Relaxed structures from a DFT study of Ni substituting for Al at the Σ3 (112)[1-10] symmetric tilt grain boundary in CsCl-type RuAl

They can include metastable forms and reference structures, such as a clean host or a free molecule. Learned potentials proposed many of the starting structures, and made any amorphous part.

A periodic cell (Al63NiRu64), relaxed in r2SCAN:
128
Lattice="11.9321 0 0 0 11.9321 0 0 0 11.9321" pbc="T T T"
Ru 0.02 0.024 0.022
Ru 2.959 0.024 0.022
Ru 0.021 2.959 0.023
Ru 2.959 2.959 0.022
Ru 5.964 5.965 0.003
Ru 8.949 5.964 0.003
Ru 5.964 8.95 0.003
Ru 8.95 8.951 0.004
Ni 1.49 1.491 1.492
Al 4.48 1.492 1.491
Al 7.457 1.491 1.492
Al 10.433 1.491 1.493
Al 1.491 4.479 1.493
Al 4.468 4.469 1.492
Al 7.457 4.468 1.492
Al 10.445 4.469 1.493
Al 1.49 7.457 1.492
Al 4.468 7.457 1.492
Al 7.457 7.457 1.492
Al 10.445 7.457 1.492
Al 1.49 10.436 1.492
Al 4.468 10.446 1.491
Al 7.457 10.447 1.492
Al 10.445 10.446 1.493
Ru 0.022 0.024 2.963
Ru 2.96 0.024 2.962
Ru 0.022 2.959 2.962
Ru 2.961 2.959 2.962
Ru 5.959 2.985 2.986
Ru 8.954 2.986 2.987
Ru 2.985 5.96 2.986
Ru 5.964 5.964 2.981
Ru 8.949 5.965 2.981
Ru 11.928 5.96 2.986
Ru 2.985 8.955 2.986
Ru 5.964 8.951 2.981
Ru 8.949 8.95 2.981
Ru 11.928 8.955 2.986
Ru 5.958 11.93 2.986
Ru 8.954 11.929 2.987
Al 1.49 1.492 4.481
Al 4.469 1.492 4.47
Al 7.456 1.491 4.469
Al 10.444 1.492 4.47
Al 1.49 4.47 4.469
Al 4.477 4.478 4.478
Al 7.456 4.475 4.476
Al 10.436 4.478 4.478
Al 1.49 7.457 4.469
Al 4.475 7.458 4.475
Al 7.456 7.457 4.47
Al 10.439 7.457 4.476
Al 1.491 10.445 4.468
Al 4.477 10.437 4.478
Al 7.456 10.44 4.476
Al 10.436 10.436 4.478
Ru 5.963 0.003 5.966
Ru 8.95 0.003 5.965
Ru 2.985 2.986 5.96
Ru 5.963 2.98 5.966
Ru 8.949 2.98 5.965
Ru 11.929 2.986 5.96
Ru 0.002 5.965 5.965
Ru 2.979 5.965 5.965
Ru 5.966 5.967 5.968
Ru 8.947 5.967 5.968
Ru 5.966 8.948 5.968
Ru 8.947 8.947 5.968
Ru 0.002 8.951 5.965
Ru 2.979 8.95 5.965
Ru 2.985 11.929 5.96
Ru 11.928 11.929 5.96
Al 1.49 1.491 7.458
Al 4.467 1.491 7.458
Al 7.457 1.491 7.458
Al 10.447 1.491 7.458
Al 1.49 4.468 7.458
Al 4.474 4.475 7.459
Al 7.457 4.47 7.458
Al 10.439 4.475 7.458
Al 1.49 7.457 7.458
Al 4.469 7.457 7.458
Al 7.457 7.457 7.458
Al 10.444 7.458 7.458
Al 1.491 10.447 7.458
Al 4.474 10.44 7.459
Al 7.457 10.445 7.458
Al 10.439 10.44 7.458
Ru 5.966 5.968 8.949
Ru 8.947 5.968 8.948
Ru 5.966 8.947 8.948
Ru 8.947 8.947 8.948
Ru 5.964 0.003 8.951
Ru 8.95 0.003 8.95
Ru 2.985 2.986 8.956
Ru 5.963 2.98 8.951
Ru 8.95 2.98 8.951
Ru 11.928 2.986 8.956
Ru 0.002 5.965 8.952
Ru 2.979 5.965 8.951
Ru 0.002 8.95 8.951
Ru 2.979 8.95 8.951
Ru 2.985 11.929 8.956
Ru 11.928 11.929 8.956
Al 1.491 1.491 10.435
Al 4.469 1.491 10.447
Al 7.457 1.491 10.447
Al 10.444 1.491 10.446
Al 1.49 4.47 10.448
Al 4.477 4.478 10.439
Al 7.457 4.475 10.44
Al 10.436 4.478 10.438
Al 1.491 7.458 10.448
Al 4.474 7.458 10.441
Al 7.457 7.458 10.446
Al 10.438 7.457 10.441
Al 1.491 10.445 10.448
Al 4.477 10.437 10.439
Al 7.457 10.44 10.44
Al 10.436 10.437 10.438
Ru 5.96 2.986 11.929
Ru 8.955 2.985 11.93
Ru 2.985 5.96 11.93
Ru 11.928 5.96 11.93
Ru 2.985 8.955 11.931
Ru 11.928 8.955 11.93
Ru 5.96 11.929 11.929
Ru 8.954 11.93 11.93

A periodic cell (Al87NiRu88), relaxed in r2SCAN with the first 24 atoms held:
176
Lattice="8.4373 5.1668 0 -8.4373 5.1668 0 0 0 27.0687" pbc="T T T"
Al 1.055 0.953 0
Ru -3.164 3.517 0
Ru 1.055 3.517 0
Ru 5.273 3.517 0
Al -3.164 6.119 0
Al 1.055 6.119 0
Al 5.273 6.119 0
Ru 1.055 8.684 0
Ru -5.273 5.135 1.256
Ru -1.054 5.135 1.256
Ru 3.164 5.135 1.256
Ru 7.382 5.135 1.256
Al -1.054 2.572 1.362
Al 3.164 2.572 1.362
Al -1.055 7.739 1.362
Al 3.164 7.739 1.362
Al -1.054 2.572 25.707
Al 3.164 2.572 25.707
Al -1.055 7.739 25.707
Al 3.164 7.739 25.707
Ru -5.273 5.135 25.813
Ru -1.054 5.135 25.813
Ru 3.164 5.135 25.813
Ru 7.382 5.135 25.813
Ru 1.053 1.681 2.457
Al -3.165 4.271 2.521
Al 1.053 4.27 2.519
Al 5.272 4.271 2.52
Ru -3.166 6.848 2.457
Ru 1.053 6.848 2.458
Ru 5.272 6.849 2.458
Al 1.054 9.436 2.519
Al -1.056 0.879 3.749
Ru -5.272 3.456 3.74
Ru -1.057 3.456 3.74
Ru 3.163 3.457 3.74
Al -5.275 6.046 3.749
Al -1.057 6.046 3.749
Al 3.163 6.046 3.748
Ru -1.055 8.623 3.739
Al -3.165 2.575 4.931
Al 1.054 2.575 4.924
Ru -7.383 5.166 4.934
Ru -3.165 5.167 4.938
Ru 1.054 5.166 4.934
Ru 5.273 5.165 4.938
Al -3.165 7.743 4.925
Al 1.054 7.742 4.924
Ru -1.054 1.743 6.175
Al -5.273 4.328 6.173
Al -1.055 4.33 6.173
Al 3.166 4.328 6.174
Ru -5.271 6.911 6.175
Ru -1.057 6.911 6.174
Ru 3.162 6.909 6.175
Al -1.056 9.495 6.174
Al 1.058 0.856 7.369
Ru -3.163 3.449 7.378
Ru 1.054 3.442 7.368
Ru 5.274 3.436 7.378
Al -3.163 6.033 7.384
Al 1.05 6.023 7.369
Al 5.274 6.026 7.372
Ru 1.057 8.608 7.368
Al -1.056 2.613 8.617
Al 3.169 2.609 8.619
Ru -5.261 5.193 8.607
Ru -1.066 5.192 8.608
Ru 3.16 5.185 8.608
Ru 7.387 5.184 8.609
Al -1.057 7.775 8.619
Al 3.167 7.781 8.617
Ru 1.052 1.736 9.8
Al -3.163 4.327 9.812
Al 1.047 4.309 9.781
Al 5.274 4.324 9.794
Ru 1.059 6.902 9.8
Ru 5.274 6.908 9.808
Al 1.065 9.475 9.781
Ru -3.163 6.936 9.888
Al -1.06 0.911 11.012
Al -5.289 6.075 11.017
Al -1.039 6.075 11.018
Al 3.17 6.077 11.012
Ru -5.27 3.503 11.087
Ru -1.058 3.504 11.087
Ru 3.184 3.487 11.084
Ru -1.073 8.655 11.085
Al -3.164 2.631 12.184
Al 1.05 2.599 12.17
Al 1.058 7.765 12.171
Ru -7.407 5.193 12.268
Ru 1.076 5.192 12.268
Ru 5.272 5.197 12.254
Ru -3.167 5.291 12.294
Ni -3.165 7.83 12.286
Ru -1.069 1.645 13.528
Al -5.284 4.222 13.531
Al -1.051 4.222 13.529
Al 3.196 4.204 13.528
Ru -5.288 6.817 13.507
Ru -1.044 6.819 13.508
Ru 3.174 6.812 13.527
Al -1.092 9.371 13.527
Ru -7.402 5.188 14.776
Ru -3.167 5.161 14.798
Ru 1.067 5.187 14.776
Ru 5.27 5.18 14.8
Al -3.164 7.739 14.807
Al -3.163 2.565 14.898
Al 1.056 2.58 14.889
Al 1.054 7.748 14.888
Al -1.059 0.889 16.045
Ru -5.27 3.479 15.979
Ru -1.056 3.48 15.978
Ru 3.171 3.47 15.979
Al -5.284 6.052 16.025
Al -1.048 6.052 16.025
Al 3.165 6.055 16.044
Ru -1.06 8.638 15.979
Ru -3.165 6.87 17.23
Ru 1.055 1.704 17.264
Al -3.162 4.277 17.287
Al 1.057 4.28 17.266
Al 5.275 4.278 17.271
Ru 1.053 6.87 17.263
Ru 5.272 6.869 17.269
Al 1.055 9.447 17.266
Al -1.055 2.589 18.448
Al 3.169 2.585 18.444
Al -1.062 7.752 18.444
Al 3.162 7.755 18.448
Ru -5.275 5.165 18.452
Ru -1.052 5.165 18.453
Ru 3.163 5.162 18.457
Ru 7.385 5.162 18.458
Al 1.056 0.837 19.698
Ru -3.165 3.421 19.701
Ru 1.055 3.421 19.692
Ru 5.272 3.419 19.694
Al -3.164 6.007 19.683
Al 1.055 6.003 19.699
Al 5.274 6.001 19.698
Ru 1.051 8.588 19.693
Ru -1.055 1.729 20.894
Al -5.277 4.314 20.89
Al -1.055 4.314 20.891
Al 3.162 4.313 20.893
Ru -5.272 6.895 20.892
Ru -1.056 6.895 20.892
Ru 3.164 6.896 20.894
Al -1.056 9.48 20.893
Al -3.164 2.561 22.146
Al 1.054 2.563 22.141
Ru -7.384 5.153 22.133
Ru -3.166 5.154 22.128
Ru 1.053 5.153 22.134
Ru 5.271 5.152 22.133
Al -3.164 7.729 22.143
Al 1.054 7.729 22.141
Al -1.057 0.869 23.32
Ru -5.274 3.447 23.328
Ru -1.055 3.447 23.328
Ru 3.163 3.446 23.328
Al -5.275 6.036 23.32
Al -1.058 6.036 23.319
Al 3.161 6.036 23.32
Ru -1.055 8.613 23.328
Al -3.165 4.265 24.547
Al 1.054 4.263 24.549
Al 5.273 4.263 24.549
Al 1.054 9.43 24.55
Ru 1.053 1.674 24.611
Ru -3.166 6.842 24.611
Ru 1.053 6.841 24.611
Ru 5.271 6.842 24.613

A periodic cell (Al87NiRu88), relaxed in r2SCAN with the first 24 atoms held:
176
Lattice="8.4373 5.1668 0 -8.4373 5.1668 0 0 0 27.0687" pbc="T T T"
Al 1.055 0.953 0
Ru -3.164 3.517 0
Ru 1.055 3.517 0
Ru 5.273 3.517 0
Al -3.164 6.119 0
Al 1.055 6.119 0
Al 5.273 6.119 0
Ru 1.055 8.684 0
Ru -5.273 5.135 1.256
Ru -1.054 5.135 1.256
Ru 3.164 5.135 1.256
Ru 7.382 5.135 1.256
Al -1.054 2.572 1.362
Al 3.164 2.572 1.362
Al -1.055 7.739 1.362
Al 3.164 7.739 1.362
Al -1.054 2.572 25.707
Al 3.164 2.572 25.707
Al -1.055 7.739 25.707
Al 3.164 7.739 25.707
Ru -5.273 5.135 25.813
Ru -1.054 5.135 25.813
Ru 3.164 5.135 25.813
Ru 7.382 5.135 25.813
Ru 1.054 1.679 2.458
Al -3.165 4.267 2.517
Al 1.053 4.267 2.517
Al 5.272 4.268 2.518
Ru -3.165 6.846 2.456
Ru 1.054 6.846 2.456
Ru 5.272 6.846 2.457
Al 1.053 9.434 2.518
Al -1.056 0.874 3.746
Ru -5.274 3.452 3.739
Ru -1.056 3.453 3.74
Ru 3.162 3.452 3.739
Al -5.274 6.041 3.747
Al -1.056 6.042 3.745
Al 3.162 6.041 3.747
Ru -1.056 8.619 3.737
Al -3.165 2.57 4.923
Al 1.053 2.57 4.924
Ru -7.382 5.161 4.933
Ru -3.163 5.16 4.932
Ru 1.053 5.16 4.932
Ru 5.273 5.161 4.933
Al -3.166 7.737 4.921
Al 1.054 7.737 4.922
Ru -1.056 1.734 6.171
Al -5.271 4.323 6.171
Al -1.054 4.319 6.175
Al 3.162 4.322 6.171
Ru -5.275 6.904 6.172
Ru -1.055 6.901 6.168
Ru 3.164 6.904 6.172
Al -1.054 9.486 6.168
Al 1.053 0.849 7.37
Ru -3.165 3.43 7.371
Ru 1.057 3.43 7.372
Ru 5.272 3.433 7.364
Al -3.163 6.014 7.367
Al 1.053 6.014 7.367
Al 5.275 6.015 7.37
Ru 1.058 8.599 7.365
Al -1.054 2.595 8.616
Al 3.17 2.6 8.617
Ru -5.271 5.177 8.607
Ru -1.055 5.173 8.609
Ru 3.162 5.178 8.607
Ru 7.383 5.168 8.6
Al -1.054 7.762 8.603
Al 3.161 7.768 8.618
Ru 1.063 1.72 9.807
Al -3.163 4.298 9.791
Al 1.055 4.298 9.792
Al 5.275 4.297 9.786
Ru -3.156 6.891 9.803
Ru 1.049 6.89 9.803
Ru 5.266 6.887 9.807
Al 1.055 9.463 9.787
Al -1.054 0.921 10.992
Al -5.274 6.068 11.023
Al -1.054 6.066 11.023
Al 3.166 6.068 11.023
Ru -5.277 3.497 11.083
Ru -1.054 3.495 11.09
Ru 3.169 3.497 11.083
Ru -1.055 8.668 11.089
Al -3.166 2.603 12.173
Al 1.056 2.604 12.173
Al -3.171 7.769 12.179
Al 1.06 7.769 12.179
Ru -7.452 5.194 12.296
Ru -3.165 5.204 12.274
Ru 1.053 5.202 12.274
Ru 5.341 5.192 12.298
Ru -1.055 1.601 13.534
Al -5.283 4.228 13.533
Al -1.057 4.249 13.533
Al 3.168 4.228 13.534
Ru -5.307 6.815 13.534
Ru 3.192 6.816 13.534
Ru -1.058 6.903 13.533
Ni -1.053 9.394 13.533
Ru -7.455 5.198 14.77
Ru -3.166 5.206 14.794
Ru 1.05 5.205 14.794
Ru 5.34 5.196 14.768
Al -3.166 2.606 14.893
Al 1.057 2.607 14.894
Al -3.17 7.772 14.887
Al 1.06 7.773 14.887
Ru -5.277 3.5 15.982
Ru -1.054 3.498 15.977
Ru 3.169 3.5 15.983
Al -5.276 6.071 16.045
Al -1.056 6.069 16.044
Al 3.164 6.07 16.044
Ru -1.055 8.671 15.979
Al -1.057 0.924 16.077
Ru 1.062 1.723 17.261
Al -3.162 4.301 17.277
Al 1.056 4.301 17.276
Al 5.276 4.3 17.281
Ru -3.158 6.894 17.264
Ru 1.047 6.893 17.264
Ru 5.264 6.891 17.261
Al 1.056 9.466 17.28
Al 3.158 7.77 18.45
Al -1.056 2.599 18.451
Al 3.168 2.603 18.45
Ru -5.271 5.18 18.46
Ru -1.054 5.176 18.459
Ru 3.163 5.18 18.461
Ru 7.383 5.171 18.468
Al -1.056 7.765 18.464
Al 1.054 0.85 19.698
Ru -3.167 3.432 19.697
Ru 1.055 3.432 19.696
Ru 5.27 3.434 19.704
Al -3.162 6.016 19.7
Al 1.055 6.016 19.701
Al 5.276 6.017 19.698
Ru 1.055 8.6 19.702
Ru -1.054 1.736 20.898
Al -5.273 4.324 20.897
Al -1.056 4.32 20.893
Al 3.16 4.324 20.897
Ru -5.274 6.905 20.897
Ru -1.054 6.903 20.9
Ru 3.166 6.905 20.897
Al -1.056 9.488 20.9
Al -3.163 2.571 22.145
Al 1.055 2.571 22.145
Ru -7.384 5.162 22.135
Ru -3.164 5.161 22.136
Ru 1.052 5.16 22.136
Ru 5.271 5.162 22.135
Al -3.164 7.737 22.147
Al 1.055 7.737 22.146
Al -1.057 0.874 23.322
Ru -5.273 3.452 23.33
Ru -1.055 3.453 23.329
Ru 3.163 3.452 23.33
Al -5.275 6.041 23.321
Al -1.058 6.041 23.323
Al 3.16 6.041 23.321
Ru -1.055 8.618 23.332
Ru 1.053 1.678 24.612
Al -3.164 4.267 24.551
Al 1.054 4.267 24.551
Al 5.273 4.268 24.55
Ru -3.166 6.846 24.614
Ru 1.053 6.846 24.613
Ru 5.271 6.845 24.612
Al 1.054 9.434 24.551

A periodic cell (Al87NiRu88), relaxed in r2SCAN with the first 24 atoms held:
176
Lattice="8.4373 5.1668 0 -8.4373 5.1668 0 0 0 27.0687" pbc="T T T"
Al 1.055 0.953 0
Ru -3.164 3.517 0
Ru 1.055 3.517 0
Ru 5.273 3.517 0
Al -3.164 6.119 0
Al 1.055 6.119 0
Al 5.273 6.119 0
Ru 1.055 8.684 0
Ru -5.273 5.135 1.256
Ru -1.054 5.135 1.256
Ru 3.164 5.135 1.256
Ru 7.382 5.135 1.256
Al -1.054 2.572 1.362
Al 3.164 2.572 1.362
Al -1.055 7.739 1.362
Al 3.164 7.739 1.362
Al -1.054 2.572 25.707
Al 3.164 2.572 25.707
Al -1.055 7.739 25.707
Al 3.164 7.739 25.707
Ru -5.273 5.135 25.813
Ru -1.054 5.135 25.813
Ru 3.164 5.135 25.813
Ru 7.382 5.135 25.813
Ru 1.052 1.68 2.456
Al -3.165 4.269 2.519
Al 1.054 4.269 2.519
Al 5.272 4.269 2.519
Ru -3.166 6.847 2.458
Ru 1.054 6.847 2.457
Ru 5.272 6.847 2.456
Al 1.053 9.436 2.519
Ru -5.275 3.455 3.739
Ru -1.055 3.453 3.736
Ru 3.164 3.455 3.74
Al -5.276 6.044 3.748
Al -1.056 6.042 3.746
Al 3.163 6.044 3.748
Ru -1.056 8.619 3.742
Al -1.056 0.877 3.751
Al -3.165 2.573 4.922
Al 1.053 2.573 4.922
Ru -7.384 5.162 4.936
Ru -3.165 5.166 4.933
Ru 1.055 5.165 4.934
Ru 5.273 5.162 4.935
Al -3.164 7.741 4.927
Al 1.053 7.741 4.927
Ru -1.055 1.743 6.176
Al -5.272 4.327 6.174
Al -1.055 4.327 6.163
Al 3.162 4.328 6.174
Ru -5.276 6.911 6.173
Ru -1.056 6.902 6.174
Ru 3.165 6.911 6.173
Al -1.055 9.492 6.176
Al 1.053 0.856 7.368
Ru -3.155 3.446 7.365
Ru 1.047 3.445 7.366
Ru 5.267 3.438 7.377
Al -3.163 6.024 7.37
Al 1.053 6.024 7.371
Al 5.273 6.024 7.368
Ru 1.061 8.604 7.377
Al -1.054 2.615 8.62
Al 3.156 2.614 8.614
Ru -5.271 5.194 8.606
Ru -1.055 5.198 8.631
Ru 3.16 5.194 8.608
Ru 7.381 5.184 8.611
Al -1.054 7.777 8.609
Al 3.174 7.781 8.612
Ru 1.048 1.73 9.803
Al -3.164 4.305 9.789
Al 1.054 4.306 9.79
Al 5.272 4.305 9.792
Ru -3.132 6.885 9.811
Ru 1.022 6.886 9.813
Ru 5.28 6.896 9.803
Al 1.056 9.472 9.792
Al -1.055 0.905 11.019
Al -5.268 6.079 11.011
Ni -1.056 6.06 11.037
Al 3.158 6.08 11.011
Ru -5.273 3.498 11.075
Ru -1.056 3.533 11.08
Ru 3.162 3.498 11.076
Ru -1.054 8.631 11.067
Al -3.162 2.621 12.175
Al 1.051 2.622 12.175
Al -3.16 7.785 12.172
Al 1.049 7.786 12.174
Ru -7.388 5.221 12.268
Ru -3.137 5.232 12.255
Ru 1.024 5.234 12.256
Ru 5.274 5.22 12.267
Ru -1.057 1.659 13.525
Al -5.285 4.209 13.528
Al -1.058 4.23 13.535
Al 3.17 4.209 13.527
Ru -5.274 6.809 13.522
Ru -1.057 6.833 13.496
Ru 3.161 6.809 13.522
Al -1.058 9.395 13.523
Ru -7.386 5.187 14.791
Ru -3.179 5.181 14.772
Ru 1.063 5.181 14.773
Ru 5.269 5.187 14.791
Al -3.166 2.582 14.894
Al 1.056 2.582 14.894
Al -3.152 7.745 14.886
Al 1.043 7.745 14.887
Al -1.057 0.895 16.043
Ru -5.279 3.479 15.982
Ru -1.054 3.483 15.983
Ru 3.171 3.479 15.981
Al -5.276 6.059 16.045
Al -1.057 6.061 16.021
Al 3.163 6.059 16.045
Ru -1.054 8.652 15.986
Ru 1.054 1.708 17.268
Al -3.166 4.285 17.268
Al 1.06 4.285 17.269
Al 5.276 4.283 17.277
Ru -3.162 6.871 17.262
Ru 1.05 6.871 17.262
Ru 5.272 6.875 17.269
Al 1.055 9.45 17.278
Al -1.056 2.594 18.45
Al 3.165 2.59 18.448
Al -1.056 7.76 18.449
Al 3.159 7.757 18.448
Ru -5.273 5.166 18.46
Ru -1.054 5.17 18.452
Ru 3.165 5.167 18.46
Ru 7.383 5.17 18.462
Al 1.056 0.84 19.701
Ru -3.167 3.425 19.696
Ru 1.054 3.425 19.696
Ru 5.272 3.424 19.699
Al -3.163 6.006 19.698
Al 1.054 6.006 19.698
Al 5.273 6.006 19.702
Ru 1.052 8.591 19.7
Ru -1.055 1.733 20.896
Al -5.276 4.317 20.895
Al -1.057 4.318 20.89
Al 3.162 4.317 20.894
Ru -5.272 6.899 20.896
Ru -1.055 6.899 20.895
Ru 3.163 6.899 20.896
Al -1.057 9.484 20.896
Al -3.165 2.565 22.144
Al 1.055 2.565 22.144
Ru -7.384 5.156 22.135
Ru -3.166 5.155 22.134
Ru 1.052 5.155 22.134
Ru 5.27 5.156 22.136
Al -3.164 7.731 22.145
Al 1.054 7.731 22.146
Al -1.058 0.87 23.321
Ru -5.274 3.449 23.329
Ru -1.055 3.448 23.328
Ru 3.163 3.449 23.329
Al -5.276 6.038 23.321
Al -1.058 6.038 23.32
Al 3.16 6.038 23.321
Ru -1.055 8.615 23.33
Al 1.054 4.264 24.55
Ru 1.053 1.676 24.612
Al -3.164 4.264 24.55
Al 5.273 4.264 24.55
Ru -3.166 6.842 24.612
Ru 1.053 6.842 24.613
Ru 5.271 6.843 24.612
Al 1.054 9.431 24.55

A periodic cell (Al87NiRu88), relaxed in r2SCAN with the first 24 atoms held:
176
Lattice="8.4373 5.1668 0 -8.4373 5.1668 0 0 0 27.0687" pbc="T T T"
Al 1.055 0.953 0
Ru -3.164 3.517 0
Ru 1.055 3.517 0
Ru 5.273 3.517 0
Al -3.164 6.119 0
Al 1.055 6.119 0
Al 5.273 6.119 0
Ru 1.055 8.684 0
Ru -5.273 5.135 1.256
Ru -1.054 5.135 1.256
Ru 3.164 5.135 1.256
Ru 7.382 5.135 1.256
Al -1.054 2.572 1.362
Al 3.164 2.572 1.362
Al -1.055 7.739 1.362
Al 3.164 7.739 1.362
Al -1.054 2.572 25.707
Al 3.164 2.572 25.707
Al -1.055 7.739 25.707
Al 3.164 7.739 25.707
Ru -5.273 5.135 25.813
Ru -1.054 5.135 25.813
Ru 3.164 5.135 25.813
Ru 7.382 5.135 25.813
Ru 1.053 1.679 2.456
Al -3.165 4.267 2.515
Al 1.053 4.268 2.516
Al 5.272 4.267 2.517
Ru -3.166 6.846 2.456
Ru 1.054 6.847 2.455
Ru 5.272 6.845 2.456
Al 1.053 9.434 2.517
Al -1.056 0.874 3.745
Ru -5.274 3.452 3.737
Ru -1.056 3.453 3.738
Ru 3.162 3.452 3.737
Al -5.275 6.041 3.745
Al -1.056 6.04 3.738
Al 3.162 6.041 3.746
Ru -1.056 8.619 3.737
Al -3.165 2.57 4.92
Al 1.053 2.57 4.92
Ru -7.384 5.162 4.931
Ru -3.163 5.161 4.928
Ru 1.053 5.161 4.929
Ru 5.273 5.161 4.931
Al -3.167 7.737 4.92
Al 1.055 7.738 4.921
Ru -1.055 1.734 6.169
Al -5.271 4.323 6.167
Al -1.055 4.318 6.172
Al 3.161 4.323 6.167
Ru -5.276 6.904 6.17
Ru -1.056 6.897 6.157
Ru 3.165 6.904 6.17
Al -1.054 9.485 6.17
Al 1.051 0.848 7.368
Ru -3.165 3.431 7.366
Ru 1.057 3.431 7.367
Ru 5.268 3.433 7.362
Al -3.161 6.014 7.364
Al 1.052 6.014 7.364
Al 5.277 6.015 7.368
Ru 1.061 8.599 7.364
Al -1.053 2.59 8.614
Al 3.167 2.598 8.618
Ru -5.271 5.175 8.598
Ru -1.054 5.164 8.606
Ru 3.163 5.176 8.597
Ru 7.383 5.162 8.605
Al -1.054 7.748 8.573
Al 3.164 7.765 8.618
Ru 1.059 1.718 9.804
Al -3.165 4.296 9.787
Al 1.059 4.295 9.787
Al 5.272 4.299 9.788
Ru -3.152 6.889 9.798
Ru 1.046 6.889 9.798
Ru 5.272 6.885 9.804
Al 1.058 9.466 9.789
Al -1.053 0.919 11.02
Al -1.053 6.05 11.02
Al -5.267 6.077 11.015
Al 3.161 6.077 11.015
Ru -5.277 3.505 11.076
Ru -1.053 3.483 11.096
Ru 3.17 3.505 11.076
Ru -1.054 8.644 11.058
Al -3.174 2.601 12.163
Al 1.067 2.601 12.163
Al -3.186 7.765 12.175
Al 1.077 7.765 12.175
Ru -7.463 5.202 12.267
Ru -3.163 5.197 12.273
Ru 1.054 5.195 12.274
Ru 5.356 5.202 12.268
Ni -1.053 1.685 13.534
Al -5.305 4.246 13.533
Al -1.055 4.247 13.533
Al 3.197 4.246 13.533
Ru -5.316 6.824 13.534
Ru 3.205 6.825 13.534
Ru -1.056 6.928 13.533
Ru -1.053 9.394 13.534
Ru -7.465 5.209 14.799
Ru -3.164 5.201 14.794
Ru 1.053 5.2 14.794
Ru 5.356 5.207 14.798
Al -3.174 2.606 14.904
Al 1.068 2.606 14.904
Al -3.186 7.769 14.891
Al 1.077 7.77 14.891
Al -1.055 0.923 16.048
Ru -5.278 3.51 15.99
Ru -1.053 3.488 15.971
Ru 3.171 3.511 15.991
Al -1.054 6.054 16.047
Ru -1.054 8.648 16.008
Al -5.268 6.082 16.054
Al 3.159 6.082 16.054
Ru 1.058 1.723 17.263
Al -3.165 4.301 17.281
Al 1.06 4.3 17.281
Al 5.273 4.305 17.279
Ru -3.153 6.894 17.269
Ru 1.044 6.894 17.269
Ru 5.271 6.89 17.263
Al 1.059 9.472 17.278
Al 3.166 2.603 18.45
Al 3.162 7.77 18.45
Al -1.054 2.594 18.454
Ru -5.271 5.179 18.47
Ru -1.053 5.168 18.462
Ru 3.164 5.18 18.471
Ru 7.383 5.167 18.462
Al -1.055 7.753 18.494
Al 1.052 0.851 19.7
Ru -3.166 3.434 19.702
Ru 1.055 3.434 19.701
Ru 5.267 3.436 19.705
Al -3.161 6.018 19.703
Al 1.053 6.018 19.704
Al 5.278 6.018 19.7
Ru 1.059 8.603 19.703
Ru -1.054 1.737 20.9
Al -5.273 4.326 20.901
Al -1.056 4.321 20.896
Al 3.159 4.326 20.902
Ru -5.275 6.908 20.899
Ru -1.055 6.9 20.91
Ru 3.166 6.908 20.899
Al -1.056 9.487 20.898
Al -3.164 2.571 22.149
Al 1.054 2.572 22.148
Ru -7.385 5.163 22.137
Ru -3.164 5.163 22.14
Ru 1.051 5.163 22.14
Ru 5.271 5.163 22.137
Al -3.166 7.738 22.148
Al 1.056 7.739 22.147
Al -1.057 0.875 23.323
Ru -5.274 3.454 23.332
Ru -1.055 3.454 23.331
Ru 3.163 3.453 23.332
Al -5.276 6.042 23.323
Al -1.057 6.04 23.33
Al 3.161 6.042 23.323
Ru -1.056 8.619 23.332
Ru 1.053 1.679 24.614
Al -3.164 4.268 24.553
Al 1.054 4.268 24.552
Al 5.273 4.268 24.551
Ru -3.167 6.846 24.614
Ru 1.054 6.847 24.614
Ru 5.272 6.845 24.613
Al 1.053 9.435 24.551
